Relaxed structures from a DFT study of B at the coincidence interface of Ir(111) with β-Si3N4(0001)

They can include metastable forms and reference structures, such as a clean host or a free molecule. Learned potentials proposed many of the starting structures, and made any amorphous part.

A periodic cell (BIr124N96Si72), relaxed in r2SCAN with the first 67 atoms held:
293
Lattice="13.5935 0 0 -6.7967 11.7723 0 -0.6622 -0.2067 22.9038" pbc="T T T"
Ir -0.175 1.789 1.442
Ir 5.171 1.795 1.435
Ir 10.735 1.868 1.389
Ir 0.954 4.197 1.37
Ir -2.969 6.338 1.383
Ir -3.002 11.196 1.44
Ir -0.253 11.193 1.434
Ir 9.219 4.051 1.47
Ir 7.773 6.46 1.53
Ir -0.32 6.565 1.455
Ir 2.485 6.605 1.521
Ir 5.256 11.116 1.526
Ir -1.621 4.132 1.635
Ir 3.691 4.161 1.587
Ir 6.486 4.155 1.584
Ir -4.312 8.729 1.578
Ir 1.13 8.877 1.57
Ir 3.842 8.855 1.643
Ir -5.702 11.151 1.582
Ir 2.544 11.29 1.57
Ir 2.469 1.737 1.694
Ir 7.839 1.787 1.68
Ir 5.148 6.513 1.658
Ir 6.515 8.815 1.656
Ir -1.596 8.893 1.679
Si 2.797 -0.15 20.997
N 4.523 0.003 20.964
N 11.264 1.145 21
N 2.027 1.412 20.97
N 6.979 1.462 20.963
Si 5.244 1.575 20.997
N 0.154 5.288 21.009
N 8.917 5.367 21.014
N -2.249 8.92 20.965
N 1.953 9.21 21.017
N 6.962 9.413 21.047
Si -1.275 10.36 20.984
Si -1.239 2.528 21.108
Si 9.57 3.732 21.108
N 4.636 4.958 21.062
Si -1.589 5.54 21.111
Si 5.614 6.447 21.135
Si 2.742 7.613 21.112
Si 5.185 9.518 21.121
N -2.284 3.933 21.216
N 4.514 7.858 21.194
N 8.872 -0.081 22.366
Si 10.645 0.282 22.378
Si 7.887 1.444 22.43
Si 1.595 2.211 22.436
N 4.719 2.359 22.413
N 2.426 3.825 22.381
Si 4.23 4.003 22.446
Si 1.222 5.179 22.379
Si 8.481 6.345 22.387
N 6.786 6.453 22.375
N 2.162 6.594 22.355
N -4.546 8.063 22.375
Si -2.733 8.147 22.429
Si -5.604 9.538 22.435
Si 1.342 10.043 22.408
N -0.333 10.408 22.403
N 4.593 10.528 22.363
N -4.419 10.777 22.409
N -0.151 2.511 22.5
N 9.013 2.805 22.5
N -2.12 6.487 22.5
Ir 11.984 1.023 3.635
Ir 1.074 5.69 3.634
Ir 9.28 5.679 3.638
Ir 3.853 0.965 3.746
Ir 6.491 0.969 3.744
Ir 5.146 3.339 3.744
Ir -4.329 10.391 3.74
Ir 1.111 10.44 3.738
Ir -1.62 10.467 3.73
Ir 1.075 0.988 3.796
Ir 9.288 1.025 3.816
Ir -0.258 3.34 3.788
Ir 2.428 3.339 3.832
Ir 7.907 3.366 3.784
Ir 10.626 3.358 3.806
Ir -1.61 5.692 3.785
Ir 3.773 5.708 3.781
Ir 6.525 5.682 3.788
Ir -2.964 8.026 3.798
Ir -0.249 8.044 3.771
Ir 7.907 8.027 3.758
Ir 2.439 8.074 3.772
Ir 5.167 8.061 3.818
Ir 6.552 10.419 3.804
Ir 3.837 10.453 3.758
Ir 7.906 0.218 5.934
Ir -4.355 7.264 5.933
Ir -2.987 9.621 5.947
Ir -0.262 9.629 5.949
Ir -0.276 0.197 6.014
Ir 2.438 0.205 5.985
Ir 5.175 0.213 5.979
Ir 10.633 0.193 5.993
Ir -1.62 2.537 5.975
Ir 1.082 2.546 6.012
Ir 3.813 2.551 5.978
Ir 6.546 2.555 5.967
Ir 9.265 2.574 6.001
Ir -2.986 4.924 5.979
Ir -0.241 4.908 5.973
Ir 2.453 4.925 5.972
Ir 5.148 4.893 5.969
Ir 7.891 4.917 5.962
Ir -1.604 7.252 5.953
Ir 1.129 7.27 5.976
Ir 3.804 7.276 6.013
Ir 6.528 7.252 5.985
Ir -5.698 9.624 5.979
Ir 2.461 9.633 5.974
Ir 5.183 9.625 6.008
Ir 7.897 6.443 8.137
Ir -0.242 6.481 8.136
Ir -1.626 8.812 8.117
Ir 1.101 8.833 8.141
Ir -2.966 11.167 8.127
Ir -0.185 11.245 8.14
Ir 2.476 1.739 8.239
Ir 5.186 1.77 8.179
Ir 7.917 1.783 8.186
Ir 10.651 1.78 8.222
Ir -1.601 4.132 8.155
Ir 1.098 4.138 8.203
Ir 3.804 4.128 8.179
Ir 6.543 4.123 8.178
Ir 9.27 4.133 8.209
Ir -3.039 6.518 8.181
Ir 5.164 6.465 8.191
Ir -4.338 8.829 8.178
Ir 3.822 8.838 8.202
Ir 6.52 8.849 8.224
Ir -5.713 11.198 8.222
Ir 2.486 11.191 8.169
Ir -0.275 1.722 8.271
Ir 2.427 6.482 8.342
Ir 5.194 11.149 8.332
Ir -1.67 5.816 10.24
Ir -1.474 10.399 10.173
Ir 9.291 0.99 10.327
Ir 2.464 3.34 10.345
Ir -0.283 8.019 10.29
Ir 5.106 8.014 10.342
Ir 7.928 8.017 10.291
Ir 3.908 0.879 10.383
Ir 6.711 0.975 10.444
Ir -0.243 3.259 10.415
Ir 5.209 3.267 10.4
Ir 7.945 3.355 10.416
Ir 10.683 3.408 10.422
Ir 6.539 5.702 10.376
Ir -4.432 10.412 10.409
Ir 1.148 10.378 10.363
Ir 11.9 0.917 10.465
Ir 1.18 1.082 10.486
Ir 3.814 5.552 10.467
Ir 9.215 5.761 10.476
Ir 0.966 5.623 10.569
Ir -2.92 8.194 10.558
Ir 3.802 10.343 10.623
Ir 2.326 7.996 10.665
B -5.94 9.641 11.463
N 2.154 9.656 11.973
Si 5.153 1.833 12.41
Si -1.448 10.387 12.44
N 4.304 0.194 12.484
N 11.586 1.063 12.499
N 1.671 1.227 12.498
N 6.788 1.342 12.503
Si -1.181 2.566 12.493
Si 9.368 3.777 12.453
N -2.402 3.864 12.509
N 0.143 5.441 12.518
N 8.989 5.435 12.526
Si -1.583 5.527 12.497
Si 5.794 6.335 12.459
Si 3.247 6.926 12.514
N 4.808 7.861 12.481
N -2.356 8.904 12.48
Si 5.152 9.605 12.454
Si -4.223 11.545 12.484
N 4.263 5.425 12.64
N 6.903 9.649 12.627
Si 1.534 10.231 13.644
N 9.046 0.069 13.679
N -0.26 10.335 13.747
Si 10.825 0.232 13.797
Si 7.934 1.439 13.773
Si 1.458 2.303 13.821
N 2.198 3.921 13.756
N -4.613 7.904 13.841
Si -2.847 8.036 13.847
N 4.699 2.644 13.877
N 8.934 2.889 13.874
Si 3.91 4.202 13.879
Si 1.153 5.352 13.864
Si 8.375 6.269 13.873
N -2.115 6.426 13.9
N 2.241 6.756 13.905
N 4.64 10.361 13.933
N -0.246 2.616 13.951
N 6.626 6.341 13.95
Si -5.619 9.34 13.969
N -4.548 10.699 13.966
N 1.983 9.322 15.145
N 4.522 0.036 15.227
Si -1.238 10.343 15.239
N 11.303 1.071 15.282
N 2.002 1.462 15.283
N 6.983 1.468 15.264
Si 5.227 1.678 15.266
Si -1.271 2.522 15.333
Si 9.509 3.757 15.301
N -2.32 3.944 15.295
N 4.482 5.012 15.331
N 0.176 5.405 15.319
N 8.827 5.385 15.325
Si -1.595 5.566 15.325
Si 5.548 6.423 15.333
Si 2.717 7.702 15.269
N 4.494 7.861 15.262
N -2.281 8.901 15.283
Si 5.193 9.49 15.33
Si -4.044 11.623 15.32
N 6.957 9.314 15.368
Si 1.521 10.169 16.64
N 9.031 0.019 16.668
Si 10.794 0.207 16.711
Si 7.986 1.455 16.691
Si 1.511 2.333 16.717
N 4.743 2.525 16.721
N 9.018 2.899 16.743
N 2.232 3.96 16.725
Si 1.189 5.401 16.731
Si 8.315 6.246 16.744
N 2.207 6.86 16.724
N -4.562 7.874 16.744
Si -2.793 8.056 16.722
N -0.244 10.327 16.674
N -4.57 10.754 16.746
N -0.26 2.496 16.762
Si 3.998 4.138 16.752
N -2.066 6.434 16.763
N 6.542 6.416 16.766
Si -5.609 9.307 16.773
N 4.716 10.356 16.763
N 4.513 0.018 18.123
N 7.005 1.468 18.137
Si 5.233 1.641 18.144
N 2.006 9.301 18.108
Si -1.237 10.352 18.123
Si 2.746 -0.163 18.163
N 11.312 1.056 18.155
N 2.004 1.459 18.151
Si -1.25 2.502 18.199
Si 9.536 3.753 18.188
N -2.292 3.939 18.216
N 4.521 4.988 18.192
N 0.199 5.403 18.171
N 8.796 5.367 18.175
Si -1.57 5.561 18.198
Si 5.553 6.436 18.21
Si 2.739 7.683 18.171
N 4.505 7.866 18.202
N -2.27 8.902 18.15
N 6.985 9.326 18.2
Si 5.214 9.49 18.202
N 9.046 0.005 19.612
Si 10.809 0.2 19.588
Si 8.008 1.452 19.569
Si 1.517 2.326 19.587
N -0.255 2.487 19.639
N 4.745 2.502 19.584
N 9.037 2.901 19.633
N 2.251 3.949 19.646
Si 4.033 4.123 19.625
Si 1.198 5.384 19.597
Si 8.318 6.234 19.607
N -2.05 6.419 19.642
N 6.558 6.434 19.635
N 2.245 6.813 19.606
N -4.56 7.862 19.642
Si -2.786 8.036 19.58
Si -5.604 9.315 19.623
Si 1.52 10.146 19.567
N -0.239 10.336 19.556
N 4.717 10.351 19.628
N -4.554 10.74 19.587

A periodic cell (BIr125N96Si72), relaxed in r2SCAN with the first 67 atoms held:
294
Lattice="13.5935 0 0 -6.7967 11.7723 0 -0.6622 -0.2067 22.9038" pbc="T T T"
Ir -0.175 1.789 1.442
Ir 5.171 1.795 1.435
Ir 10.735 1.868 1.389
Ir 0.954 4.197 1.37
Ir -2.969 6.338 1.383
Ir -3.002 11.196 1.44
Ir -0.253 11.193 1.434
Ir 9.219 4.051 1.47
Ir 7.773 6.46 1.53
Ir -0.32 6.565 1.455
Ir 2.485 6.605 1.521
Ir 5.256 11.116 1.526
Ir -1.621 4.132 1.635
Ir 3.691 4.161 1.587
Ir 6.486 4.155 1.584
Ir -4.312 8.729 1.578
Ir 1.13 8.877 1.57
Ir 3.842 8.855 1.643
Ir -5.702 11.151 1.582
Ir 2.544 11.29 1.57
Ir 2.469 1.737 1.694
Ir 7.839 1.787 1.68
Ir 5.148 6.513 1.658
Ir 6.515 8.815 1.656
Ir -1.596 8.893 1.679
Si 2.797 -0.15 20.997
N 4.523 0.003 20.964
N 11.264 1.145 21
N 2.027 1.412 20.97
N 6.979 1.462 20.963
Si 5.244 1.575 20.997
N 0.154 5.288 21.009
N 8.917 5.367 21.014
N -2.249 8.92 20.965
N 1.953 9.21 21.017
N 6.962 9.413 21.047
Si -1.275 10.36 20.984
Si -1.239 2.528 21.108
Si 9.57 3.732 21.108
N 4.636 4.958 21.062
Si -1.589 5.54 21.111
Si 5.614 6.447 21.135
Si 2.742 7.613 21.112
Si 5.185 9.518 21.121
N -2.284 3.933 21.216
N 4.514 7.858 21.194
N 8.872 -0.081 22.366
Si 10.645 0.282 22.378
Si 7.887 1.444 22.43
Si 1.595 2.211 22.436
N 4.719 2.359 22.413
N 2.426 3.825 22.381
Si 4.23 4.003 22.446
Si 1.222 5.179 22.379
Si 8.481 6.345 22.387
N 6.786 6.453 22.375
N 2.162 6.594 22.355
N -4.546 8.063 22.375
Si -2.733 8.147 22.429
Si -5.604 9.538 22.435
Si 1.342 10.043 22.408
N -0.333 10.408 22.403
N 4.593 10.528 22.363
N -4.419 10.777 22.409
N -0.151 2.511 22.5
N 9.013 2.805 22.5
N -2.12 6.487 22.5
Ir 11.985 1.026 3.636
Ir 1.08 5.694 3.633
Ir 9.279 5.687 3.647
Ir 3.864 0.973 3.738
Ir 6.498 0.973 3.74
Ir -4.329 10.393 3.743
Ir 1.113 10.445 3.736
Ir -1.621 10.471 3.739
Ir 1.077 0.989 3.8
Ir 9.284 1.035 3.8
Ir -0.252 3.342 3.784
Ir 2.433 3.341 3.828
Ir 5.151 3.346 3.75
Ir 7.905 3.368 3.785
Ir 10.625 3.363 3.8
Ir -1.606 5.7 3.777
Ir 3.783 5.71 3.784
Ir 6.531 5.685 3.785
Ir -2.966 8.034 3.805
Ir -0.242 8.045 3.764
Ir 7.908 8.028 3.767
Ir 2.442 8.076 3.768
Ir 5.174 8.061 3.825
Ir 6.555 10.421 3.803
Ir 3.845 10.453 3.76
Ir 7.91 0.224 5.924
Ir -2.964 4.947 5.941
Ir -4.354 7.266 5.946
Ir -2.987 9.623 5.95
Ir -0.259 9.633 5.943
Ir -0.274 0.204 6.013
Ir 2.44 0.211 5.974
Ir 5.17 0.217 5.988
Ir 10.638 0.204 5.976
Ir -1.617 2.547 5.968
Ir 1.09 2.557 6.008
Ir 3.816 2.558 5.985
Ir 6.549 2.568 5.973
Ir 9.271 2.588 5.998
Ir -0.234 4.915 5.967
Ir 2.452 4.931 5.959
Ir 5.157 4.902 5.978
Ir 7.89 4.94 5.995
Ir -1.598 7.265 5.951
Ir 1.132 7.276 5.973
Ir 3.806 7.276 6.011
Ir 6.533 7.265 6.017
Ir -5.692 9.625 5.979
Ir 2.462 9.637 5.964
Ir 5.186 9.631 6.021
Ir 7.934 1.802 8.15
Ir -1.592 4.149 8.148
Ir -0.24 6.486 8.133
Ir -1.62 8.821 8.113
Ir 1.1 8.832 8.134
Ir -2.984 11.169 8.123
Ir -0.178 11.24 8.124
Ir 2.486 11.203 8.138
Ir 2.48 1.752 8.23
Ir 5.196 1.783 8.164
Ir 10.655 1.795 8.206
Ir 1.109 4.143 8.198
Ir 3.82 4.129 8.196
Ir 6.553 4.139 8.185
Ir 9.307 4.176 8.165
Ir -3.034 6.537 8.188
Ir 5.159 6.46 8.191
Ir -4.345 8.826 8.221
Ir 3.796 8.834 8.191
Ir 6.519 8.84 8.226
Ir -5.71 11.215 8.222
Ir -0.265 1.757 8.252
Ir 2.429 6.481 8.347
Ir 7.916 6.513 8.254
Ir 5.178 11.165 8.322
Ir -1.664 5.826 10.243
Ir -1.484 10.406 10.165
Ir 9.299 0.978 10.31
Ir 2.464 3.328 10.338
Ir -0.282 8.025 10.284
Ir 5.072 7.991 10.337
Ir -4.343 10.441 10.344
Ir 1.162 10.377 10.347
Ir 3.91 0.893 10.396
Ir 6.683 0.9 10.354
Ir -0.224 3.261 10.416
Ir 8.035 3.392 10.423
Ir 10.703 3.417 10.387
Ir 6.531 5.721 10.392
Ir 11.901 0.934 10.478
Ir 1.164 1.045 10.497
Ir 5.214 3.264 10.512
Ir 3.819 5.545 10.485
Ir 9.225 5.803 10.495
Ir 7.859 8.102 10.466
Ir 6.58 10.409 10.503
Ir 0.97 5.623 10.571
Ir -2.932 8.19 10.566
Ir 2.313 7.992 10.661
Ir 3.79 10.351 10.663
B 6.803 2.668 11.74
N 2.16 9.659 11.97
N 6.985 9.326 12.383
Si 5.228 9.525 12.448
Si -1.449 10.339 12.427
N 4.3 0.134 12.517
N 11.555 1.089 12.506
N 1.706 1.234 12.506
Si 4.958 1.78 12.474
Si -1.191 2.573 12.489
Si 9.357 3.769 12.458
N -2.42 3.859 12.495
N 0.128 5.421 12.519
N 9.002 5.429 12.537
Si -1.596 5.517 12.495
Si 5.775 6.317 12.479
Si 3.213 6.898 12.509
N 4.766 7.823 12.477
N -2.349 8.87 12.487
Si -4.243 11.519 12.453
N 6.738 1.54 12.615
N 4.247 5.404 12.662
Si 1.532 10.214 13.637
N 9.041 0.056 13.693
N -0.261 10.356 13.738
Si 10.847 0.217 13.782
Si 1.447 2.295 13.822
N 2.173 3.918 13.771
N -4.588 7.867 13.843
Si -5.61 9.283 13.824
Si 7.965 1.425 13.888
N -0.256 2.61 13.947
N 4.608 2.61 13.938
N 8.931 2.881 13.898
Si 3.875 4.2 13.907
Si 1.131 5.343 13.869
Si 8.38 6.25 13.879
N -2.11 6.404 13.909
N 2.221 6.746 13.91
Si -2.839 8.006 13.854
N 4.727 10.359 13.888
N -4.594 10.679 13.921
N 6.625 6.319 13.959
N 1.989 9.317 15.139
N 4.499 0.014 15.228
Si -1.246 10.333 15.237
N 11.302 1.052 15.276
N 1.982 1.443 15.28
N 6.965 1.446 15.316
Si 5.192 1.654 15.306
Si -1.274 2.507 15.331
Si 9.512 3.75 15.321
N -2.323 3.928 15.303
N 4.477 5.002 15.346
N 0.168 5.393 15.329
N 8.823 5.367 15.335
Si -1.597 5.55 15.333
Si 5.548 6.412 15.338
Si 2.718 7.691 15.267
N 4.495 7.852 15.254
N -2.275 8.887 15.281
N 6.978 9.284 15.283
Si 5.224 9.474 15.305
Si -4.079 11.598 15.292
Si 1.52 10.16 16.638
N 9.032 0.01 16.675
Si 10.8 0.192 16.707
Si 7.986 1.443 16.733
Si 1.505 2.319 16.716
N 4.733 2.515 16.747
N 2.228 3.947 16.728
Si 1.186 5.392 16.735
Si 8.314 6.237 16.749
N 2.206 6.852 16.723
N -4.561 7.86 16.735
Si -2.794 8.045 16.721
Si -5.612 9.289 16.721
N -0.246 10.321 16.668
N 4.731 10.343 16.738
N -4.581 10.74 16.726
N -0.264 2.485 16.759
N 9.015 2.887 16.759
Si 3.991 4.131 16.767
N -2.07 6.423 16.767
N 6.542 6.407 16.771
N 4.509 0.007 18.12
N 1.999 1.448 18.148
N -2.271 8.895 18.148
N 2.006 9.296 18.106
Si -1.238 10.344 18.122
N 11.313 1.046 18.151
N 7 1.458 18.162
Si 5.226 1.63 18.164
Si -1.251 2.494 18.198
Si 9.537 3.75 18.198
N -2.292 3.932 18.22
N 4.519 4.984 18.199
N 0.198 5.398 18.174
N 8.795 5.361 18.18
Si -1.571 5.555 18.202
Si 5.552 6.432 18.213
Si 2.739 7.677 18.171
N 4.503 7.861 18.198
N 6.989 9.315 18.169
Si 5.219 9.482 18.189
Si -4.059 11.596 18.15
N 9.049 0 19.614
Si 10.813 0.195 19.588
Si 8.013 1.447 19.582
Si 1.516 2.32 19.585
N -0.256 2.482 19.637
N 4.739 2.499 19.592
N 9.038 2.896 19.639
N 2.249 3.945 19.645
Si 4.029 4.122 19.632
Si 1.197 5.381 19.599
Si 8.317 6.233 19.609
N -2.051 6.417 19.643
N 6.558 6.433 19.636
N 2.244 6.81 19.607
N -4.562 7.861 19.638
Si -2.789 8.035 19.581
Si -5.61 9.313 19.608
Si 1.52 10.142 19.567
N -0.239 10.332 19.554
N 4.723 10.346 19.619
N -4.558 10.738 19.582

A periodic cell (BIr125N96Si72), relaxed in r2SCAN with the first 67 atoms held:
294
Lattice="13.5935 0 0 -6.7967 11.7723 0 -0.6622 -0.2067 22.9038" pbc="T T T"
Ir -0.175 1.789 1.442
Ir 5.171 1.795 1.435
Ir 10.735 1.868 1.389
Ir 0.954 4.197 1.37
Ir -2.969 6.338 1.383
Ir -3.002 11.196 1.44
Ir -0.253 11.193 1.434
Ir 9.219 4.051 1.47
Ir 7.773 6.46 1.53
Ir -0.32 6.565 1.455
Ir 2.485 6.605 1.521
Ir 5.256 11.116 1.526
Ir -1.621 4.132 1.635
Ir 3.691 4.161 1.587
Ir 6.486 4.155 1.584
Ir -4.312 8.729 1.578
Ir 1.13 8.877 1.57
Ir 3.842 8.855 1.643
Ir -5.702 11.151 1.582
Ir 2.544 11.29 1.57
Ir 2.469 1.737 1.694
Ir 7.839 1.787 1.68
Ir 5.148 6.513 1.658
Ir 6.515 8.815 1.656
Ir -1.596 8.893 1.679
Si 2.797 -0.15 20.997
N 4.523 0.003 20.964
N 11.264 1.145 21
N 2.027 1.412 20.97
N 6.979 1.462 20.963
Si 5.244 1.575 20.997
N 0.154 5.288 21.009
N 8.917 5.367 21.014
N -2.249 8.92 20.965
N 1.953 9.21 21.017
N 6.962 9.413 21.047
Si -1.275 10.36 20.984
Si -1.239 2.528 21.108
Si 9.57 3.732 21.108
N 4.636 4.958 21.062
Si -1.589 5.54 21.111
Si 5.614 6.447 21.135
Si 2.742 7.613 21.112
Si 5.185 9.518 21.121
N -2.284 3.933 21.216
N 4.514 7.858 21.194
N 8.872 -0.081 22.366
Si 10.645 0.282 22.378
Si 7.887 1.444 22.43
Si 1.595 2.211 22.436
N 4.719 2.359 22.413
N 2.426 3.825 22.381
Si 4.23 4.003 22.446
Si 1.222 5.179 22.379
Si 8.481 6.345 22.387
N 6.786 6.453 22.375
N 2.162 6.594 22.355
N -4.546 8.063 22.375
Si -2.733 8.147 22.429
Si -5.604 9.538 22.435
Si 1.342 10.043 22.408
N -0.333 10.408 22.403
N 4.593 10.528 22.363
N -4.419 10.777 22.409
N -0.151 2.511 22.5
N 9.013 2.805 22.5
N -2.12 6.487 22.5
Ir 11.978 1.024 3.635
Ir 1.068 5.69 3.633
Ir 9.27 5.684 3.644
Ir 3.859 0.966 3.73
Ir 6.492 0.968 3.731
Ir 5.139 3.344 3.744
Ir -4.339 10.389 3.741
Ir 1.105 10.437 3.728
Ir -1.63 10.462 3.731
Ir 1.067 0.987 3.795
Ir 9.28 1.032 3.797
Ir -0.271 3.341 3.789
Ir 2.411 3.346 3.813
Ir 7.897 3.368 3.78
Ir 10.615 3.362 3.797
Ir -1.619 5.695 3.782
Ir 3.768 5.709 3.779
Ir 6.522 5.685 3.787
Ir -2.976 8.025 3.802
Ir -0.254 8.035 3.76
Ir 7.901 8.026 3.769
Ir 2.434 8.074 3.769
Ir 5.166 8.06 3.825
Ir 6.547 10.417 3.804
Ir 3.838 10.451 3.761
Ir 7.9 0.217 5.909
Ir -3.005 9.614 5.945
Ir -0.274 9.616 5.929
Ir -0.29 0.2 6.011
Ir 2.422 0.206 5.967
Ir 5.144 0.21 5.963
Ir 10.623 0.199 5.983
Ir -1.632 2.539 5.965
Ir 1.07 2.552 6.002
Ir 3.79 2.557 5.959
Ir 6.531 2.567 5.951
Ir 9.253 2.585 5.988
Ir -2.992 4.935 5.965
Ir -0.252 4.91 5.971
Ir 2.441 4.925 5.963
Ir 5.141 4.902 5.965
Ir 7.879 4.936 5.987
Ir -4.371 7.26 5.951
Ir -1.617 7.252 5.951
Ir 1.116 7.265 5.97
Ir 3.792 7.273 6.008
Ir 6.517 7.259 6.018
Ir -5.706 9.619 5.981
Ir 2.451 9.625 5.957
Ir 5.171 9.628 6.024
Ir -0.197 11.178 8.047
Ir 5.16 1.792 8.105
Ir 7.913 1.787 8.113
Ir -0.257 6.478 8.139
Ir -1.64 8.802 8.101
Ir 1.086 8.819 8.133
Ir -3.01 11.162 8.112
Ir 2.457 11.191 8.144
Ir 2.453 1.745 8.219
Ir 10.624 1.798 8.202
Ir -1.616 4.142 8.158
Ir 1.086 4.137 8.197
Ir 3.789 4.128 8.18
Ir 6.529 4.122 8.188
Ir 9.272 4.146 8.191
Ir -3.058 6.525 8.196
Ir 5.142 6.458 8.188
Ir -4.364 8.816 8.23
Ir 3.78 8.828 8.193
Ir 6.503 8.837 8.229
Ir -5.731 11.21 8.221
Ir -0.291 1.75 8.254
Ir 2.414 6.474 8.348
Ir 7.894 6.512 8.258
Ir 5.155 11.165 8.325
Ir -1.509 10.392 10.146
Ir 6.518 0.897 10.163
Ir 2.437 3.322 10.33
Ir -1.682 5.819 10.253
Ir -0.302 8.018 10.286
Ir 5.059 7.987 10.334
Ir -4.349 10.444 10.347
Ir 1.132 10.368 10.35
Ir 3.899 0.896 10.362
Ir 9.252 0.972 10.365
Ir 5.187 3.248 10.42
Ir -0.248 3.255 10.412
Ir 7.926 3.422 10.408
Ir 10.667 3.416 10.43
Ir 6.516 5.687 10.384
Ir 11.853 0.936 10.48
Ir 1.142 1.036 10.501
Ir 3.805 5.54 10.485
Ir 9.2 5.792 10.51
Ir 7.836 8.109 10.495
Ir 6.566 10.42 10.504
Ir 0.961 5.614 10.566
Ir -2.949 8.182 10.584
Ir 2.3 7.993 10.672
Ir 3.763 10.354 10.672
B 7.743 1.762 11.564
N 2.159 9.671 11.969
Si 5.23 1.866 12.429
N 7.028 9.3 12.358
Si 5.259 9.52 12.438
Si -1.402 10.371 12.417
Si -4.15 11.572 12.443
N 4.401 0.223 12.479
N 11.603 1.081 12.522
N 1.741 1.255 12.492
Si -1.159 2.568 12.501
Si 9.396 3.762 12.498
N -2.384 3.861 12.517
N 0.166 5.417 12.524
N 9.005 5.412 12.548
Si -1.557 5.518 12.502
Si 5.803 6.311 12.478
Si 3.24 6.897 12.509
N 4.79 7.82 12.472
N -2.314 8.895 12.484
N 6.942 1.491 12.704
N 4.275 5.401 12.655
Si 1.566 10.222 13.658
N -0.225 10.348 13.742
N 9.111 0.039 13.771
Si 10.898 0.21 13.8
Si 1.486 2.303 13.821
N 2.226 3.915 13.776
N -4.55 7.872 13.836
Si -2.799 8.018 13.849
Si -5.56 9.298 13.807
N 4.745 2.638 13.907
Si 3.936 4.189 13.897
Si 1.176 5.339 13.873
Si 8.407 6.255 13.89
N -2.075 6.413 13.91
N 2.256 6.748 13.912
N 4.781 10.353 13.881
N -4.537 10.7 13.896
Si 8.046 1.418 14
N -0.216 2.619 13.954
N 9.006 2.88 13.95
N 6.654 6.325 13.959
N 4.54 0.025 15.219
N 2.019 9.313 15.152
Si -1.213 10.339 15.236
N 11.352 1.053 15.289
N 2.023 1.452 15.279
Si 5.244 1.667 15.301
Si -1.235 2.514 15.339
N -2.278 3.94 15.322
N 4.505 5.006 15.345
N 0.205 5.398 15.328
N 8.857 5.377 15.348
Si -1.558 5.561 15.336
Si 5.576 6.413 15.339
Si 2.751 7.692 15.273
N 4.529 7.854 15.256
N -2.246 8.895 15.281
N 7.022 9.297 15.268
Si 5.265 9.473 15.3
Si -4.036 11.607 15.285
N 7.008 1.443 15.382
Si 9.56 3.763 15.353
Si 1.548 10.163 16.648
N 9.066 0.013 16.705
Si 10.834 0.193 16.713
Si 1.536 2.324 16.717
N 4.755 2.519 16.741
N 2.254 3.951 16.732
Si 1.214 5.395 16.738
N 2.234 6.853 16.728
N -4.535 7.866 16.737
Si -2.769 8.051 16.72
Si -5.582 9.297 16.715
N -0.219 10.322 16.673
N 4.761 10.342 16.733
N -4.551 10.747 16.718
Si 8.021 1.446 16.78
N -0.233 2.491 16.769
N 9.051 2.893 16.784
Si 4.016 4.135 16.763
Si 8.338 6.245 16.757
N -2.041 6.432 16.767
N 6.566 6.412 16.775
N 4.528 0.011 18.119
N -2.256 8.9 18.149
N 2.023 9.296 18.116
Si -1.221 10.347 18.122
Si -4.04 11.599 18.149
N 11.338 1.047 18.157
N 2.019 1.45 18.151
N 7.015 1.464 18.186
Si 5.241 1.635 18.163
Si -1.23 2.498 18.202
Si 9.559 3.757 18.215
N -2.271 3.938 18.23
N 4.536 4.987 18.199
N 0.216 5.402 18.172
N 8.815 5.367 18.189
Si -1.551 5.561 18.203
Si 5.568 6.434 18.213
Si 2.757 7.678 18.176
N 4.521 7.863 18.2
N 7.008 9.32 18.161
Si 5.238 9.483 18.186
N 9.059 0.002 19.624
Si 10.824 0.195 19.588
Si 8.024 1.448 19.597
Si 1.525 2.321 19.585
N -0.245 2.484 19.644
N 4.744 2.5 19.59
N 9.049 2.897 19.647
N 2.257 3.947 19.646
Si 4.037 4.123 19.629
Si 1.206 5.381 19.602
Si 8.324 6.237 19.612
N -2.043 6.42 19.642
N 6.565 6.435 19.64
N 2.254 6.809 19.608
N -4.555 7.864 19.64
Si -2.781 8.037 19.578
Si -5.602 9.316 19.607
Si 1.528 10.145 19.571
N -0.231 10.334 19.558
N 4.733 10.346 19.616
N -4.55 10.74 19.579
